Relaxed structures from a DFT study of Mo substituting for Al at the Σ3 (112)[1-10] symmetric tilt grain boundary in CsCl-type NiAl

They can include metastable forms and reference structures, such as a clean host or a free molecule. Learned potentials proposed many of the starting structures, and made any amorphous part.

A periodic cell (Al63MoNi64), relaxed in r2SCAN:
128
Lattice="11.455 0 0 0 11.455 0 0 0 11.455" pbc="T T T"
Ni 5.732 5.731 0
Ni 8.588 5.731 -0.001
Ni 5.73 8.587 0
Ni 8.587 8.588 0
Mo 1.431 1.432 1.433
Al 4.309 1.432 1.432
Al 7.159 1.432 1.433
Al 10.008 1.432 1.433
Al 1.432 4.312 1.433
Al 4.3 4.301 1.432
Al 7.159 4.298 1.433
Al 10.017 4.302 1.434
Al 1.431 7.159 1.433
Al 4.297 7.159 1.432
Al 7.159 7.16 1.433
Al 10.02 7.16 1.433
Al 1.43 10.007 1.432
Al 4.3 10.017 1.432
Al 7.159 10.021 1.432
Al 10.017 10.017 1.433
Ni 2.872 2.872 2.872
Ni 5.737 2.867 2.868
Ni 8.579 2.868 2.868
Ni 11.445 2.875 2.876
Ni 2.867 5.74 2.869
Ni 5.73 5.731 2.865
Ni 8.587 5.732 2.866
Ni 11.45 5.739 2.869
Ni 2.867 8.58 2.869
Ni 5.729 8.588 2.866
Ni 8.585 8.588 2.865
Ni 11.45 8.579 2.869
Ni 2.87 11.441 2.871
Ni 11.443 11.445 2.875
Ni 5.738 11.451 2.868
Ni 8.579 11.451 2.868
Al 1.431 1.431 4.31
Al 4.3 1.43 4.301
Al 7.158 1.431 4.298
Al 10.017 1.432 4.302
Al 1.432 4.301 4.302
Al 4.299 4.3 4.301
Al 7.158 4.299 4.3
Al 10.017 4.302 4.302
Al 1.43 7.159 4.298
Al 4.299 7.159 4.3
Al 7.158 7.16 4.301
Al 10.018 7.16 4.3
Al 1.43 10.017 4.301
Al 4.3 10.019 4.301
Al 7.158 10.02 4.3
Al 10.017 10.017 4.301
Ni 5.73 -0.001 5.731
Ni 8.588 0 5.732
Ni 2.866 2.866 5.739
Ni 5.729 2.865 5.731
Ni 8.587 2.864 5.731
Ni 11.451 2.867 5.739
Ni 2.863 5.73 5.732
Ni 5.726 5.726 5.728
Ni 8.591 5.727 5.728
Ni 11.453 5.73 5.733
Ni 2.864 8.588 5.731
Ni 5.726 8.591 5.728
Ni 8.59 8.592 5.728
Ni 11.453 8.587 5.732
Ni 2.866 11.452 5.74
Ni 11.451 11.452 5.739
Al 1.431 1.432 7.16
Al 4.297 1.431 7.16
Al 7.158 1.432 7.16
Al 10.02 1.433 7.16
Al 1.432 4.297 7.16
Al 4.298 4.299 7.16
Al 7.158 4.3 7.16
Al 10.018 4.298 7.16
Al 1.431 7.159 7.16
Al 4.3 7.159 7.16
Al 7.158 7.159 7.16
Al 10.017 7.16 7.16
Al 1.431 10.022 7.16
Al 4.299 10.021 7.16
Al 7.158 10.019 7.16
Al 10.019 10.02 7.16
Ni 5.73 0 8.589
Ni 2.866 2.867 8.581
Ni 5.729 2.864 8.588
Ni 8.587 2.864 8.589
Ni 11.451 2.867 8.58
Ni 2.864 5.731 8.588
Ni 5.727 5.726 8.592
Ni 8.591 5.727 8.592
Ni 11.453 5.73 8.588
Ni 2.864 8.588 8.587
Ni 5.726 8.592 8.592
Ni 8.591 8.592 8.592
Ni 11.454 8.588 8.588
Ni 2.866 11.451 8.581
Ni 8.588 11.454 8.589
Ni 11.451 11.452 8.581
Al 1.431 1.432 10.01
Al 4.3 1.432 10.019
Al 7.159 1.432 10.022
Al 10.017 1.433 10.019
Al 1.432 4.301 10.019
Al 4.3 4.302 10.019
Al 7.159 4.299 10.02
Al 10.017 4.3 10.019
Al 1.431 7.159 10.022
Al 4.298 7.159 10.02
Al 7.159 7.159 10.019
Al 10.018 7.159 10.02
Al 1.43 10.017 10.018
Al 4.3 10.017 10.018
Al 7.159 10.02 10.02
Al 10.018 10.019 10.019
Ni 2.874 2.874 11.446
Ni 11.447 2.877 11.449
Ni 2.872 11.444 11.444
Ni 11.445 11.447 11.448
Ni 5.738 2.868 11.453
Ni 8.579 2.867 11.452
Ni 2.867 5.739 11.451
Ni 11.45 5.739 11.451
Ni 2.867 8.579 11.451
Ni 11.45 8.579 11.451
Ni 5.738 11.451 11.452
Ni 8.58 11.452 11.452

A periodic cell (Al87MoNi88), relaxed in r2SCAN with the first 24 atoms held:
176
Lattice="8.0999 4.9602 0 -8.0999 4.9602 0 0 0 25.9508" pbc="T T T"
Al -1.013 0.835 0
Ni -5.063 3.319 0
Ni -1.013 3.319 0
Ni 3.037 3.319 0
Al -5.063 5.794 0
Al -1.012 5.795 0
Al 3.037 5.795 0
Ni -1.012 8.279 0
Al -3.038 2.48 1.306
Al 1.012 2.48 1.306
Ni -7.088 4.926 1.26
Ni -3.038 4.926 1.26
Ni 1.012 4.926 1.26
Ni 5.063 4.926 1.26
Al -3.037 7.44 1.306
Al 1.012 7.44 1.306
Al -3.038 2.48 24.645
Al 1.012 2.48 24.645
Al -3.037 7.44 24.645
Al 1.012 7.44 24.645
Ni -7.088 4.926 24.691
Ni -3.038 4.926 24.691
Ni 1.012 4.926 24.691
Ni 5.063 4.926 24.691
Ni -1.013 1.642 2.353
Al -5.062 4.134 2.381
Al -1.013 4.134 2.385
Al 3.037 4.133 2.381
Ni -5.062 6.604 2.351
Ni -1.013 6.604 2.354
Ni 3.036 6.604 2.351
Al -1.012 9.093 2.382
Al 1.012 0.823 3.556
Ni -3.04 3.319 3.583
Ni 1.014 3.319 3.583
Ni 5.062 3.319 3.578
Al -3.036 5.782 3.56
Al 1.01 5.782 3.56
Al 5.062 5.783 3.557
Ni 1.013 8.279 3.578
Al -1.013 2.48 4.72
Al 3.038 2.478 4.721
Ni -5.063 4.962 4.728
Ni -1.013 4.964 4.742
Ni 3.037 4.963 4.728
Ni 7.087 4.963 4.728
Al -1.013 7.438 4.724
Al 3.036 7.438 4.721
Ni 1.013 1.66 5.878
Al -3.039 4.136 5.908
Al 1.013 4.135 5.909
Al 5.063 4.133 5.901
Ni -3.039 6.622 5.882
Ni 1.014 6.622 5.882
Ni 5.061 6.621 5.878
Al 1.011 9.093 5.901
Al -1.013 0.811 7.055
Ni -5.067 3.28 7.082
Ni -1.013 3.284 7.08
Ni 3.041 3.28 7.083
Al -5.063 5.768 7.057
Al -1.013 5.775 7.075
Al 3.037 5.768 7.057
Ni -1.013 8.252 7.082
Al -3.039 2.465 8.238
Al 1.013 2.465 8.238
Ni -7.089 4.943 8.222
Ni -3.05 4.938 8.242
Ni 1.024 4.939 8.241
Ni 5.063 4.944 8.223
Al -3.036 7.423 8.245
Al 1.01 7.423 8.245
Ni -1.013 1.615 9.376
Al -5.064 4.118 9.409
Al -1.013 4.11 9.391
Al 3.039 4.118 9.409
Ni -5.069 6.582 9.382
Ni -1.014 6.592 9.43
Ni 3.042 6.582 9.383
Al -1.013 9.067 9.405
Al 1.013 0.808 10.579
Ni -3.037 3.291 10.609
Ni 1.011 3.289 10.608
Ni 5.061 3.309 10.617
Al -3.044 5.771 10.598
Al 1.018 5.77 10.599
Al 5.061 5.769 10.581
Ni 1.014 8.268 10.617
Al -1.013 2.427 11.662
Al 3.028 2.46 11.667
Ni -1.013 4.909 11.678
Ni 7.088 4.934 11.686
Ni -5.071 4.97 11.712
Ni 3.046 4.97 11.712
Al 3.045 7.42 11.667
Mo -1.014 7.382 11.824
Ni 1.01 1.641 12.973
Al -3.036 4.117 12.971
Al 1.01 4.116 12.97
Al 5.056 4.115 12.986
Ni -3.116 6.565 13.014
Ni 1.089 6.564 13.013
Ni 5.06 6.603 12.975
Al 1.018 9.073 12.987
Ni -5.062 5.026 14.231
Ni 3.035 5.025 14.231
Ni 7.087 5.002 14.197
Ni -1.013 5.066 14.199
Al -1.013 2.513 14.279
Al 3.019 2.515 14.292
Al 3.053 7.475 14.292
Al -1.012 7.491 14.357
Ni -3.03 3.345 15.335
Ni 1.003 3.345 15.336
Al 1.006 0.853 15.363
Ni 5.027 3.364 15.377
Al -3.039 5.811 15.384
Al 1.013 5.811 15.384
Al 5.068 5.813 15.363
Ni 1.047 8.324 15.377
Al -1.013 4.166 16.531
Al -1.012 9.13 16.548
Ni -1.013 1.666 16.559
Al -5.051 4.173 16.551
Al 3.025 4.173 16.551
Ni -5.065 6.635 16.566
Ni -1.013 6.623 16.586
Ni 3.038 6.635 16.565
Al -3.033 2.507 17.704
Al 1.007 2.506 17.705
Ni -7.086 4.991 17.727
Ni -3.029 4.979 17.728
Ni 1.004 4.979 17.728
Ni 5.061 4.99 17.726
Al -3.04 7.466 17.72
Al 1.014 7.466 17.719
Al -1.013 0.845 18.89
Ni -5.058 3.318 18.865
Ni -1.013 3.324 18.872
Ni 3.032 3.318 18.865
Al -5.059 5.805 18.894
Al -1.012 5.804 18.903
Al 3.034 5.805 18.894
Ni -1.012 8.275 18.871
Al 1.012 4.157 20.05
Al 5.06 4.157 20.047
Al 1.015 9.117 20.048
Ni 1.011 1.682 20.065
Al -3.038 4.156 20.05
Ni -3.039 6.644 20.078
Ni 1.013 6.645 20.078
Ni 5.063 6.642 20.064
Al -1.013 2.494 21.229
Al 3.035 2.497 21.23
Ni -5.061 4.981 21.221
Ni -1.013 4.979 21.224
Ni 3.035 4.981 21.221
Ni 7.087 4.978 21.214
Al -1.013 7.456 21.232
Al 3.039 7.457 21.229
Al 1.011 0.833 22.391
Ni -3.037 3.329 22.371
Ni 1.011 3.328 22.371
Ni 5.062 3.331 22.372
Al -3.039 5.793 22.395
Al 1.013 5.793 22.395
Al 5.063 5.794 22.391
Ni 1.013 8.29 22.372
Ni -1.013 1.65 23.6
Al -5.063 4.14 23.569
Al -1.013 4.139 23.57
Al 3.037 4.14 23.569
Ni -5.063 6.61 23.599
Ni -1.012 6.608 23.599
Ni 3.038 6.61 23.599
Al -1.013 9.101 23.567

A periodic cell (Al87MoNi88), relaxed in r2SCAN with the first 24 atoms held:
176
Lattice="8.0999 4.9602 0 -8.0999 4.9602 0 0 0 25.9508" pbc="T T T"
Al -1.013 0.835 0
Ni -5.063 3.319 0
Ni -1.013 3.319 0
Ni 3.037 3.319 0
Al -5.063 5.794 0
Al -1.012 5.795 0
Al 3.037 5.795 0
Ni -1.012 8.279 0
Al -3.038 2.48 1.306
Al 1.012 2.48 1.306
Ni -7.088 4.926 1.26
Ni -3.038 4.926 1.26
Ni 1.012 4.926 1.26
Ni 5.063 4.926 1.26
Al -3.037 7.44 1.306
Al 1.012 7.44 1.306
Al -3.038 2.48 24.645
Al 1.012 2.48 24.645
Al -3.037 7.44 24.645
Al 1.012 7.44 24.645
Ni -7.088 4.926 24.691
Ni -3.038 4.926 24.691
Ni 1.012 4.926 24.691
Ni 5.063 4.926 24.691
Ni -5.063 6.607 2.349
Ni -1.013 6.606 2.349
Ni -1.013 1.646 2.35
Al -5.062 4.137 2.382
Al -1.014 4.137 2.382
Al 3.038 4.137 2.38
Ni 3.037 6.607 2.35
Al -1.013 9.097 2.38
Al 1.013 0.83 3.556
Ni -3.038 3.323 3.58
Ni 1.013 3.327 3.579
Ni 5.062 3.325 3.577
Al -3.038 5.787 3.556
Al 1.011 5.79 3.557
Al 5.062 5.788 3.559
Ni 1.013 8.288 3.579
Al -1.014 2.487 4.719
Al 3.038 2.487 4.718
Ni -5.063 4.97 4.732
Ni -1.013 4.97 4.731
Ni 3.034 4.972 4.727
Ni 7.09 4.972 4.727
Al -1.014 7.447 4.718
Al 3.038 7.447 4.719
Ni 1.012 1.675 5.874
Al -3.038 4.143 5.904
Al 1.01 4.147 5.903
Al 5.062 4.142 5.901
Ni -3.038 6.628 5.876
Ni 1.012 6.636 5.874
Ni 5.062 6.627 5.885
Al 1.015 9.108 5.902
Al -1.012 0.829 7.053
Ni -5.064 3.301 7.083
Ni -1.012 3.301 7.083
Ni 3.027 3.3 7.078
Al -5.063 5.789 7.056
Al -1.012 5.788 7.056
Al 3.036 5.789 7.053
Ni -1.002 8.26 7.077
Al -3.038 2.485 8.243
Al 1.012 2.484 8.239
Ni -7.087 4.963 8.23
Ni -3.037 4.961 8.229
Ni 1.012 4.963 8.231
Ni 5.062 4.968 8.221
Al -3.038 7.441 8.22
Al 1.012 7.444 8.239
Ni -1.005 1.652 9.378
Al -5.065 4.143 9.403
Al -1.01 4.143 9.403
Al 3.03 4.147 9.397
Ni -5.075 6.605 9.389
Ni -1.002 6.605 9.388
Ni 3.028 6.613 9.379
Al -1.006 9.107 9.396
Ni 5.062 3.362 10.532
Al 1.017 0.827 10.59
Ni -3.038 3.334 10.603
Ni 1.012 3.309 10.61
Al -3.038 5.8 10.572
Al 1.007 5.786 10.591
Al 5.061 5.803 10.575
Ni 1.011 8.269 10.61
Al -1.014 2.486 11.66
Al 3.052 2.49 11.674
Ni -5.059 4.992 11.706
Ni -1.017 4.99 11.705
Ni 3.055 4.997 11.723
Ni 7.069 4.995 11.722
Al -1.029 7.448 11.674
Al 3.038 7.447 11.661
Ni 1 1.639 12.974
Mo 5.062 4.042 12.975
Al -3.039 4.1 12.975
Al 1.007 4.124 12.975
Ni -3.039 6.546 12.975
Ni 1.021 6.599 12.973
Ni 5.061 6.569 12.975
Al 1.016 9.084 12.975
Ni -5.06 4.987 14.243
Ni -1.018 4.989 14.243
Ni 3.054 4.992 14.228
Ni 7.069 4.994 14.226
Al -1.015 2.484 14.29
Al 3.051 2.485 14.276
Al -1.029 7.447 14.276
Al 3.037 7.443 14.289
Ni -3.04 3.332 15.347
Ni 1.012 3.308 15.34
Ni 1.011 8.268 15.339
Al 1.016 0.825 15.359
Ni 5.061 3.36 15.416
Al -3.039 5.798 15.378
Al 1.006 5.785 15.359
Al 5.062 5.802 15.374
Al -5.067 4.141 16.546
Al -1.011 4.142 16.546
Ni -1.005 1.651 16.572
Al 3.03 4.144 16.553
Ni -5.076 6.603 16.562
Ni -1.002 6.604 16.561
Ni 3.027 6.61 16.571
Al -1.006 9.105 16.553
Al -3.039 2.484 17.707
Al 1.011 2.482 17.711
Ni -7.087 4.962 17.72
Ni -3.038 4.96 17.721
Ni 1.011 4.962 17.72
Ni 5.062 4.967 17.729
Al -3.038 7.439 17.729
Al 1.012 7.443 17.711
Al -1.012 0.827 18.897
Ni -5.064 3.299 18.867
Ni -1.012 3.3 18.867
Ni 3.027 3.299 18.873
Al -5.064 5.787 18.894
Al -1.013 5.788 18.893
Al 3.036 5.788 18.897
Ni -1.002 8.259 18.872
Al -3.038 4.142 20.047
Al 1.009 4.146 20.048
Al 5.062 4.141 20.049
Al 1.015 9.106 20.048
Ni 1.012 1.674 20.076
Ni -3.039 6.627 20.074
Ni 1.012 6.634 20.076
Ni 5.062 6.626 20.066
Al -1.014 2.486 21.231
Al 3.038 2.486 21.233
Ni -5.063 4.969 21.219
Ni -1.014 4.968 21.218
Ni 3.034 4.971 21.223
Ni 7.09 4.971 21.223
Al -1.014 7.446 21.232
Al 3.038 7.446 21.231
Al 1.013 0.829 22.394
Ni -3.038 3.322 22.37
Ni 1.012 3.327 22.371
Ni 5.063 3.324 22.373
Al -3.038 5.787 22.394
Al 1.011 5.789 22.394
Al 5.062 5.787 22.391
Ni 1.012 8.287 22.371
Ni -1.013 1.647 23.601
Al -5.062 4.137 23.569
Al -1.014 4.137 23.569
Al 3.038 4.137 23.57
Ni -5.063 6.607 23.602
Ni -1.013 6.606 23.601
Ni 3.037 6.607 23.6
Al -1.013 9.097 23.57

A periodic cell (Al87MoNi88), relaxed in r2SCAN with the first 24 atoms held:
176
Lattice="8.0999 4.9602 0 -8.0999 4.9602 0 0 0 25.9508" pbc="T T T"
Al -1.013 0.835 0
Ni -5.063 3.319 0
Ni -1.013 3.319 0
Ni 3.037 3.319 0
Al -5.063 5.794 0
Al -1.012 5.795 0
Al 3.037 5.795 0
Ni -1.012 8.279 0
Al -3.038 2.48 1.306
Al 1.012 2.48 1.306
Ni -7.088 4.926 1.26
Ni -3.038 4.926 1.26
Ni 1.012 4.926 1.26
Ni 5.063 4.926 1.26
Al -3.037 7.44 1.306
Al 1.012 7.44 1.306
Al -3.038 2.48 24.645
Al 1.012 2.48 24.645
Al -3.037 7.44 24.645
Al 1.012 7.44 24.645
Ni -7.088 4.926 24.691
Ni -3.038 4.926 24.691
Ni 1.012 4.926 24.691
Ni 5.063 4.926 24.691
Ni -5.064 6.607 2.349
Ni 3.038 6.607 2.349
Ni -1.013 1.647 2.35
Al -5.062 4.138 2.38
Al -1.013 4.137 2.378
Al 3.037 4.137 2.38
Ni -1.013 6.604 2.356
Al -1.013 9.097 2.381
Al 1.01 0.832 3.557
Ni -3.038 3.328 3.577
Ni 1.012 3.328 3.578
Ni 5.057 3.331 3.579
Al -3.04 5.793 3.556
Al 1.014 5.792 3.556
Al 5.063 5.792 3.557
Ni 1.019 8.291 3.579
Al -1.013 2.49 4.721
Al 3.036 2.488 4.72
Ni -5.063 4.974 4.725
Ni -1.013 4.973 4.724
Ni 3.036 4.974 4.725
Ni 7.087 4.979 4.724
Al -1.013 7.449 4.717
Al 3.039 7.448 4.72
Ni 1.014 1.678 5.876
Al -3.039 4.149 5.902
Al 1.013 4.148 5.902
Al 5.059 4.147 5.904
Ni -3.048 6.632 5.875
Ni 1.022 6.632 5.874
Ni 5.06 6.64 5.876
Al 1.015 9.107 5.903
Al -1.014 0.834 7.054
Ni -5.055 3.296 7.085
Ni -1.013 3.308 7.078
Ni 3.028 3.296 7.085
Al -5.06 5.787 7.06
Al -1.013 5.784 7.056
Al 3.033 5.787 7.06
Ni -1.013 8.251 7.081
Al -3.04 2.485 8.248
Al 1.013 2.484 8.248
Ni 1.016 4.95 8.234
Ni -7.089 4.965 8.234
Ni -3.042 4.952 8.235
Ni 5.062 4.966 8.236
Al -3.047 7.436 8.249
Al 1.021 7.435 8.249
Ni -1.014 1.659 9.404
Al -5.063 4.134 9.417
Al -1.013 4.135 9.412
Al 3.038 4.134 9.417
Ni -5.063 6.597 9.396
Ni -1.012 6.585 9.393
Ni 3.036 6.597 9.396
Mo -1.013 9.099 9.427
Al 1.024 0.829 10.603
Ni -3.04 3.324 10.634
Ni 1.014 3.322 10.633
Al -3.042 5.783 10.598
Al 1.016 5.782 10.598
Al 5.049 5.792 10.603
Ni 1.018 8.266 10.649
Ni 5.057 3.309 10.651
Al -1.014 2.48 11.684
Al 3.03 2.477 11.68
Ni -5.055 4.994 11.727
Ni -1.013 4.975 11.719
Ni 3.03 4.994 11.727
Ni 7.087 4.984 11.729
Al -1.013 7.412 11.693
Al 3.044 7.437 11.68
Ni 1.025 1.649 12.991
Al -3.036 4.131 12.989
Al 1.01 4.13 12.988
Al 5.061 4.133 12.997
Ni -3.047 6.603 12.994
Ni 1.018 6.603 12.994
Ni 5.046 6.61 12.991
Al 1.013 9.092 12.996
Ni -5.062 5.017 14.239
Ni -1.014 5.005 14.245
Ni 3.035 5.017 14.239
Al -1.014 2.488 14.292
Al 3.035 2.499 14.294
Ni 7.087 5.006 14.267
Al -1.014 7.454 14.298
Al 3.038 7.459 14.293
Ni -3.038 3.325 15.34
Ni 1.01 3.325 15.339
Ni 5.058 3.326 15.345
Ni 1.015 8.285 15.344
Al 1.014 0.836 15.374
Al -3.037 5.795 15.371
Al 1.01 5.795 15.371
Al 5.059 5.797 15.374
Al -5.062 4.148 16.545
Al -1.013 4.14 16.545
Al 3.035 4.148 16.545
Ni -1.013 1.64 16.568
Ni -5.059 6.613 16.565
Ni -1.014 6.601 16.569
Ni 3.032 6.612 16.565
Al -1.013 9.099 16.552
Al -3.039 2.484 17.71
Al 1.013 2.484 17.71
Ni -7.087 4.96 17.722
Ni -3.037 4.959 17.718
Ni 1.011 4.96 17.718
Ni 5.062 4.96 17.721
Al -3.037 7.444 17.713
Al 1.011 7.444 17.712
Al -1.013 0.825 18.895
Ni -5.064 3.302 18.864
Ni -1.013 3.297 18.865
Ni 3.038 3.302 18.864
Al -5.062 5.789 18.893
Al -1.013 5.785 18.895
Al 3.036 5.789 18.893
Ni -1.013 8.257 18.87
Al -3.039 4.147 20.045
Al 1.012 4.147 20.045
Al 5.061 4.147 20.047
Al 1.013 9.107 20.047
Ni 1.011 1.675 20.075
Ni -3.038 6.636 20.076
Ni 1.01 6.635 20.076
Ni 5.062 6.635 20.074
Al -1.013 2.489 21.23
Al 3.037 2.49 21.229
Ni -5.063 4.974 21.22
Ni -1.013 4.973 21.222
Ni 3.036 4.974 21.22
Ni 7.087 4.973 21.222
Al -1.013 7.449 21.232
Al 3.037 7.45 21.229
Al 1.013 0.829 22.393
Ni -3.038 3.326 22.37
Ni 1.012 3.325 22.371
Ni 5.063 3.326 22.372
Al -3.038 5.789 22.394
Al 1.012 5.789 22.394
Al 5.061 5.789 22.393
Ni 1.012 8.286 22.372
Ni -1.013 1.645 23.599
Al -5.063 4.137 23.569
Al -1.013 4.137 23.569
Al 3.037 4.137 23.569
Ni -5.063 6.606 23.599
Ni -1.013 6.606 23.6
Ni 3.037 6.606 23.598
Al -1.013 9.097 23.569

A periodic cell (Al87MoNi88), relaxed in r2SCAN with the first 24 atoms held:
176
Lattice="8.0999 4.9602 0 -8.0999 4.9602 0 0 0 25.9508" pbc="T T T"
Al -1.013 0.835 0
Ni -5.063 3.319 0
Ni -1.013 3.319 0
Ni 3.037 3.319 0
Al -5.063 5.794 0
Al -1.012 5.795 0
Al 3.037 5.795 0
Ni -1.012 8.279 0
Al -3.038 2.48 1.306
Al 1.012 2.48 1.306
Ni -7.088 4.926 1.26
Ni -3.038 4.926 1.26
Ni 1.012 4.926 1.26
Ni 5.063 4.926 1.26
Al -3.037 7.44 1.306
Al 1.012 7.44 1.306
Al -3.038 2.48 24.645
Al 1.012 2.48 24.645
Al -3.037 7.44 24.645
Al 1.012 7.44 24.645
Ni -7.088 4.926 24.691
Ni -3.038 4.926 24.691
Ni 1.012 4.926 24.691
Ni 5.063 4.926 24.691
Ni -1.013 1.644 2.355
Al -5.062 4.136 2.381
Al -1.014 4.136 2.382
Al 3.038 4.136 2.379
Ni -5.063 6.605 2.351
Ni -1.012 6.605 2.352
Ni 3.036 6.605 2.355
Al -1.013 9.096 2.379
Al 1.012 0.829 3.557
Ni -3.038 3.328 3.584
Ni 1.015 3.326 3.577
Ni 5.062 3.327 3.579
Al -3.038 5.79 3.562
Al 1.012 5.789 3.557
Al 5.062 5.791 3.557
Ni 1.011 8.286 3.577
Al -1.012 2.491 4.721
Al 3.039 2.49 4.72
Ni -5.068 4.975 4.729
Ni -1.008 4.975 4.729
Ni 3.037 4.973 4.728
Ni 7.086 4.973 4.727
Al -1.015 7.45 4.72
Al 3.037 7.451 4.721
Ni 1.013 1.672 5.874
Al -3.038 4.15 5.912
Al 1.014 4.144 5.904
Al 5.062 4.147 5.906
Ni -3.038 6.644 5.881
Ni 1.01 6.632 5.873
Ni 5.062 6.633 5.878
Al 1.011 9.104 5.903
Al -1.012 0.828 7.055
Ni -5.074 3.296 7.081
Ni -1.002 3.296 7.081
Ni 3.037 3.306 7.079
Al -5.064 5.787 7.058
Al -1.012 5.787 7.057
Al 3.036 5.788 7.056
Ni -1.013 8.266 7.079
Al -3.038 2.485 8.238
Al 1.011 2.48 8.244
Ni -7.097 4.953 8.23
Ni 1.021 4.953 8.231
Ni 5.062 4.965 8.229
Al 1.014 7.441 8.244
Ni -3.038 4.976 8.26
Al -3.039 7.449 8.256
Ni -1.012 1.629 9.385
Al -5.071 4.126 9.404
Al -1.005 4.124 9.404
Al 3.037 4.134 9.412
Ni -5.08 6.594 9.393
Ni -0.997 6.593 9.393
Ni 3.035 6.591 9.386
Al -1.012 9.093 9.412
Al 1.002 0.825 10.59
Ni -3.038 3.298 10.622
Ni 1.011 3.318 10.623
Ni 5.062 3.338 10.648
Mo -3.038 5.789 10.635
Al 1.023 5.785 10.59
Al 5.062 5.79 10.589
Ni 1.013 8.278 10.624
Al -1.008 2.474 11.672
Al 3.018 2.49 11.682
Ni -5.082 4.981 11.718
Ni -0.991 4.979 11.716
Ni 3.038 5 11.721
Ni 7.088 4.998 11.72
Al -0.995 7.449 11.683
Al 3.032 7.435 11.672
Ni 0.997 1.641 12.987
Al -3.037 4.13 12.984
Al 1.022 4.125 12.989
Al 5.062 4.155 12.99
Ni -3.039 6.644 13.01
Ni 1.025 6.602 12.987
Ni 5.061 6.614 12.984
Al 1.002 9.085 12.99
Ni -5.059 5.019 14.234
Ni -1.017 5.02 14.233
Ni 3.038 5.006 14.242
Ni 7.085 5.007 14.241
Al -1.011 2.496 14.285
Al 3.024 2.502 14.301
Al -1.001 7.463 14.301
Al 3.035 7.456 14.285
Ni -3.038 3.335 15.329
Ni 5.062 3.328 15.327
Al 1.011 0.828 15.367
Ni 1.011 3.316 15.354
Al -3.038 5.799 15.377
Al 1.013 5.788 15.367
Al 5.062 5.802 15.368
Ni 1.013 8.276 15.355
Al -5.06 4.146 16.542
Al -1.015 4.146 16.542
Al 3.038 4.146 16.547
Al -1.014 9.106 16.547
Ni -1.013 1.652 16.56
Ni -5.068 6.605 16.566
Ni -1.009 6.605 16.566
Ni 3.036 6.612 16.56
Al -3.038 2.49 17.706
Al 1.011 2.485 17.712
Ni -7.087 4.961 17.719
Ni -3.037 4.97 17.718
Ni 1.012 4.96 17.719
Ni 5.062 4.963 17.712
Al 1.013 7.445 17.712
Al -3.038 7.45 17.706
Al -1.014 0.83 18.89
Ni -5.062 3.301 18.866
Ni -1.013 3.301 18.867
Ni 3.036 3.303 18.868
Al -5.062 5.789 18.893
Al -1.013 5.789 18.893
Al 3.038 5.79 18.89
Ni -1.011 8.263 18.869
Al -3.038 4.149 20.044
Al 1.012 4.148 20.046
Al 5.062 4.15 20.043
Al 1.012 9.108 20.046
Ni 1.012 1.674 20.073
Ni -3.038 6.638 20.071
Ni 1.011 6.635 20.072
Ni 5.062 6.638 20.073
Al -1.013 2.49 21.229
Al 3.037 2.49 21.229
Ni -5.064 4.974 21.221
Ni -1.012 4.973 21.221
Ni 3.037 4.975 21.219
Ni 7.086 4.975 21.219
Al -1.012 7.449 21.23
Al 3.037 7.45 21.229
Al 1.012 0.829 22.393
Ni -3.038 3.327 22.37
Ni 1.012 3.326 22.371
Ni 5.063 3.326 22.369
Al -3.038 5.79 22.392
Al 1.012 5.789 22.393
Al 5.062 5.79 22.392
Ni 1.013 8.286 22.371
Ni -1.013 1.646 23.598
Al -5.063 4.138 23.569
Al -1.013 4.138 23.569
Al 3.037 4.137 23.568
Ni -5.063 6.608 23.598
Ni -1.012 6.607 23.598
Ni 3.037 6.606 23.598
Al -1.013 9.097 23.568
